Relaxed surfaces of BeZn3Te4 (P63mc)

Miller indices refer to the conventional cell with roughly a = 8.4 Å, c = 6.9 Å. A slab's termination, or an adsorbate's site, needn't be the most stable one. Unless it was free, the lattice is the bulk crystal's, which may come from another functional.

A (11-20) slab (6 Be, 24 Te and 18 Zn atoms), relaxed in r2SCAN+rVV10 with the first 16 atoms held:
48
Lattice="6.9406 0 0 0 14.5761 0 0 0 24.8702" pbc="T T F"
Te 6.12 1.267 11.338
Te 2.65 13.309 11.338
Zn 3.489 1.229 11.403
Zn 0.018 13.347 11.403
Te 2.65 6.021 11.519
Zn 0.018 6.059 11.454
Zn 3.489 8.518 11.454
Te 6.12 8.555 11.519
Zn 0.018 2.459 13.532
Te 2.65 2.534 13.532
Be 3.466 4.859 13.532
Te 5.921 4.859 13.532
Te 2.451 9.717 13.532
Be 6.937 9.717 13.532
Te 6.12 12.042 13.532
Zn 3.489 12.117 13.532
Te 2.726 5.959 6.998
Te 6.196 8.617 6.998
Te 6.177 1.439 7.18
Te 2.707 13.137 7.18
Zn 0.312 6.402 7.703
Zn 3.782 8.174 7.703
Zn 3.768 0.81 7.774
Zn 0.298 13.766 7.774
Te 2.463 2.449 9.302
Be 6.929 2.402 9.289
Te 6.114 4.741 9.335
Zn 3.464 4.894 9.266
Zn 6.934 9.682 9.266
Te 2.644 9.835 9.335
Te 5.933 12.127 9.302
Be 3.459 12.174 9.289
Te 2.638 6.045 15.52
Te 6.108 8.531 15.52
Te 6.112 1.243 15.716
Zn 6.93 5.998 15.683
Zn 3.46 8.578 15.683
Te 2.641 13.333 15.716
Zn 3.448 1.3 15.755
Zn 6.918 13.276 15.755
Be 0.257 2.791 17.191
Zn 3.737 4.422 17.219
Zn 0.266 10.154 17.219
Be 3.727 11.785 17.191
Te 2.453 2.332 17.944
Te 6.177 4.808 17.895
Te 2.706 9.768 17.895
Te 5.924 12.245 17.944

A (10-10) slab (4 Be, 16 Te and 12 Zn atoms), relaxed in r2SCAN+rVV10:
32
Lattice="6.9406 0 0 0 8.4155 0 0 0 26.3771" pbc="T T F"
Te 6.204 2.21 6.961
Te 6.204 6.205 6.961
Zn 3.821 2.11 7.745
Zn 3.821 6.305 7.745
Be 6.825 4.208 8.25
Zn 6.793 0 8.26
Te 2.406 4.208 8.252
Te 2.558 0 8.53
Te 6.076 4.208 10.608
Te 5.874 0 10.743
Zn 3.438 4.208 10.71
Be 3.42 0 10.843
Te 2.596 2.034 11.947
Zn 6.9 2.092 11.93
Zn 6.9 6.324 11.93
Te 2.596 6.381 11.947
Te 6.066 2.034 14.43
Zn 3.43 2.092 14.447
Zn 3.43 6.324 14.447
Te 6.066 6.381 14.43
Be 6.89 0 15.534
Te 2.404 0 15.634
Zn 6.909 4.208 15.668
Te 2.605 4.208 15.769
Te 6.028 0 17.847
Zn 3.323 0 18.117
Be 3.355 4.208 18.127
Te 5.876 4.208 18.125
Zn 0.351 2.11 18.632
Zn 0.351 6.305 18.632
Te 2.733 2.21 19.416
Te 2.733 6.205 19.416

A (11-20) slab (6 Be, 24 Te and 18 Zn atoms), relaxed in r2SCAN+rVV10:
48
Lattice="6.9406 0 0 0 14.5761 0 0 0 26.8319" pbc="T T F"
Te 2.663 5.843 7.082
Te 6.133 8.733 7.082
Zn 0.271 6.501 7.677
Zn 3.742 8.075 7.677
Te 2.705 2.428 9.011
Te 6.175 12.148 9.011
Te 5.858 4.825 9.135
Te 2.387 9.751 9.135
Be 3.341 4.781 9.183
Be 6.811 9.795 9.183
Zn 0.304 2.732 9.719
Zn 3.774 11.844 9.719
Te 2.577 6.012 11.205
Te 6.048 8.564 11.205
Zn 3.418 1.324 11.251
Zn 6.87 6.056 11.273
Zn 3.4 8.52 11.273
Zn 6.888 13.252 11.251
Te 6.065 1.22 11.431
Te 2.595 13.356 11.431
Te 2.404 2.425 13.416
Be 6.884 2.407 13.416
Te 6.045 4.746 13.416
Zn 3.402 4.843 13.416
Zn 6.873 9.733 13.416
Te 2.575 9.83 13.416
Be 3.414 12.169 13.416
Te 5.874 12.151 13.416
Te 6.065 1.22 15.401
Te 2.595 13.356 15.401
Zn 3.418 1.324 15.581
Te 2.577 6.012 15.627
Zn 6.87 6.056 15.559
Zn 3.4 8.52 15.559
Te 6.048 8.564 15.627
Zn 6.888 13.252 15.581
Zn 0.304 2.732 17.113
Zn 3.774 11.844 17.113
Be 3.341 4.781 17.648
Be 6.811 9.795 17.648
Te 5.858 4.825 17.697
Te 2.387 9.751 17.697
Te 2.705 2.428 17.821
Te 6.175 12.148 17.821
Zn 0.271 6.501 19.155
Zn 3.742 8.075 19.155
Te 2.663 5.843 19.75
Te 6.133 8.733 19.75

A (21-30) slab (8 Be, 32 Te and 24 Zn atoms), relaxed in r2SCAN+rVV10:
64
Lattice="6.9406 0 0 0 22.2654 0 0 0 24.3603" pbc="T T F"
Te 5.886 20.744 6.932
Te 6.13 9.74 7.044
Te 2.659 18.318 7.44
Te 2.649 6.902 7.591
Zn 3.736 9.21 7.747
Be 3.705 20.414 7.76
Zn 0.22 18.83 8.034
Zn 0.241 7.644 8.053
Te 6.176 2.445 8.27
Te 6.17 13.48 8.28
Te 2.385 11.141 8.858
Be 6.809 11.2 8.895
Te 2.552 22.184 8.908
Zn 6.776 22.252 8.892
Zn 3.784 2.197 9.026
Zn 3.771 13.309 9.037
Te 5.878 6.294 9.845
Be 3.406 6.356 9.842
Zn 3.42 17.569 9.832
Te 6.063 17.537 9.99
Zn 6.876 3.877 10.314
Zn 6.873 14.999 10.267
Te 2.588 4.066 10.358
Te 2.583 15.112 10.438
Te 6.048 10.379 11.112
Zn 3.398 10.364 11.202
Zn 3.404 21.428 11.329
Te 6.047 21.352 11.296
Te 2.588 7.884 11.613
Zn 6.882 7.921 11.645
Be 6.869 19.056 11.739
Te 2.393 19.057 11.751
Be 3.399 14.342 12.621
Te 5.863 14.341 12.61
Zn 3.412 3.211 12.715
Te 6.059 3.249 12.748
Zn 6.874 11.97 13.032
Te 2.576 12.046 13.064
Te 2.577 0.754 13.248
Zn 6.869 0.768 13.158
Te 6.053 18.286 13.922
Te 6.059 7.067 14.002
Zn 3.405 7.256 14.046
Zn 3.403 18.399 14.093
Te 2.593 15.861 14.37
Te 2.407 4.838 14.516
Be 6.876 4.777 14.518
Zn 6.89 15.829 14.528
Zn 0.314 8.935 15.334
Zn 0.301 20.089 15.323
Zn 3.305 11.146 15.468
Te 6.022 11.214 15.452
Be 3.339 22.198 15.465
Te 5.855 22.257 15.502
Te 2.706 8.687 16.09
Te 2.699 19.918 16.081
Zn 3.711 3.489 16.307
Zn 3.69 14.568 16.327
Zn 0.266 1.922 16.613
Be 0.234 12.984 16.6
Te 6.119 4.23 16.769
Te 6.129 15.08 16.92
Te 2.66 1.392 17.317
Te 2.415 12.654 17.429
